Relaxed surfaces of BaZnSO (Cmcm)

Miller indices refer to the conventional cell with roughly a = 4.0 Å, b = 12.9 Å, c = 6.1 Å. A slab's termination, or an adsorbate's site, needn't be the most stable one. Unless it was free, the lattice is the bulk crystal's, which may come from another functional.

A (010) slab (4 Ba, 4 O, 4 S and 4 Zn atoms), relaxed in r2SCAN:
16
Lattice="3.9538 0 0 0 6.1244 0 0 0 27.2036" pbc="T T F"
S 0 4.593 7.935
Ba 0 1.531 9.095
Zn 1.977 4.593 9.088
O 1.977 0.037 10.38
O 1.977 3.025 10.38
Zn 1.977 1.531 11.686
Ba 0 4.593 11.719
S 0 1.531 12.889
S 1.977 4.593 14.315
Ba 1.977 1.531 15.484
Zn 0 4.593 15.518
O 0 3.099 16.824
O 0 6.087 16.824
Zn 0 1.531 18.116
Ba 1.977 4.593 18.109
S 1.977 1.531 19.269

A (150) slab (10 Ba, 10 O, 10 S and 10 Zn atoms), relaxed in r2SCAN:
40
Lattice="6.1244 0 0 0 11.8042 0 0 0 26.5427" pbc="T T F"
S 4.593 8.731 7.804
Zn 4.593 10.879 8.284
Ba 1.531 9.58 8.914
O 3.138 11.778 9.093
O 6.049 11.778 9.093
Ba 4.593 2.406 9.217
Zn 1.531 0.811 9.874
S 1.531 3.054 9.909
Zn 4.593 7.85 9.979
S 4.593 5.518 10.086
Ba 1.531 6.042 11.047
O 0.017 8.52 11.034
O 3.046 8.52 11.034
Ba 4.593 10.92 11.391
S 1.531 11.502 12.045
Zn 1.531 9.178 12.11
Zn 4.593 4.547 12.185
S 4.593 2.204 12.337
Ba 1.531 2.768 13.171
O 0 5.183 13.271
O 3.062 5.183 13.271
Ba 4.593 7.597 13.371
S 1.531 8.161 14.205
Zn 4.593 1.187 14.432
Zn 1.531 5.818 14.358
S 4.593 10.668 14.498
Ba 1.531 11.249 15.151
O 3.079 1.845 15.508
O 6.108 1.845 15.508
Ba 4.593 4.323 15.496
S 1.531 4.847 16.457
Zn 1.531 2.515 16.563
S 4.593 7.311 16.634
Zn 4.593 9.554 16.669
Ba 1.531 7.959 17.326
O 0.075 10.391 17.449
O 2.987 10.391 17.449
Ba 4.593 0.785 17.629
Zn 1.531 11.29 18.259
S 1.531 1.634 18.738

A (130) slab (8 Ba, 8 O, 8 S and 8 Zn atoms), relaxed in r2SCAN:
32
Lattice="6.1244 0 0 0 8.764 0 0 0 26.2281" pbc="T T F"
Zn 4.593 7.7 8.319
Ba 4.593 2.319 8.436
S 4.593 5.505 8.379
S 1.531 3.154 8.906
O 3.14 8.742 8.883
O 6.047 8.742 8.883
Ba 1.531 6.428 9.219
Zn 1.531 0.955 9.436
Zn 4.593 5.213 10.75
Ba 4.593 8.5 11.337
S 4.593 2.982 11.496
O 0.014 6.105 11.572
O 3.048 6.105 11.572
S 1.531 0.485 11.825
Ba 1.531 3.747 12.1
Zn 1.531 7.021 12.443
Zn 4.593 2.48 13.785
Ba 4.593 5.755 14.128
S 4.593 0.252 14.403
O 3.076 3.396 14.657
O 6.11 3.396 14.657
S 1.531 6.52 14.733
Ba 1.531 1.002 14.891
Zn 1.531 4.289 15.478
Zn 4.593 8.546 16.792
Ba 4.593 3.074 17.009
O 0.078 0.759 17.345
O 2.985 0.759 17.345
S 4.593 6.347 17.322
S 1.531 3.996 17.849
Ba 1.531 7.183 17.792
Zn 1.531 1.801 17.909

A (011) slab (8 Ba, 8 O, 8 S and 8 Zn atoms), relaxed in r2SCAN:
32
Lattice="3.9538 0 0 0 14.2845 0 0 0 25.7919" pbc="T T F"
S 1.977 7.33 8.1
Ba 0 1.316 8.267
Zn 0 8.494 8.285
O 1.977 2.92 8.725
S 1.977 13.162 8.935
O 0 10.102 9.221
Ba 0 5.053 9.48
Zn 0 12.017 9.499
Zn 1.977 2.696 10.679
Ba 1.977 9.737 10.822
S 0 1.622 11.3
O 1.977 4.541 11.316
O 0 11.833 11.574
S 0 7.325 11.758
Ba 1.977 13.536 12.227
Zn 1.977 6.234 12.328
Zn 0 11.254 13.464
Ba 0 3.952 13.565
S 1.977 10.163 14.034
O 1.977 5.655 14.218
S 1.977 1.581 14.492
O 0 12.947 14.476
Ba 0 7.751 14.969
Zn 0 0.507 15.113
Zn 1.977 5.471 16.293
Ba 1.977 12.435 16.312
O 1.977 7.386 16.571
S 0 4.326 16.857
O 0 0.284 17.067
Ba 1.977 1.887 17.525
Zn 1.977 8.994 17.507
S 0 10.158 17.692
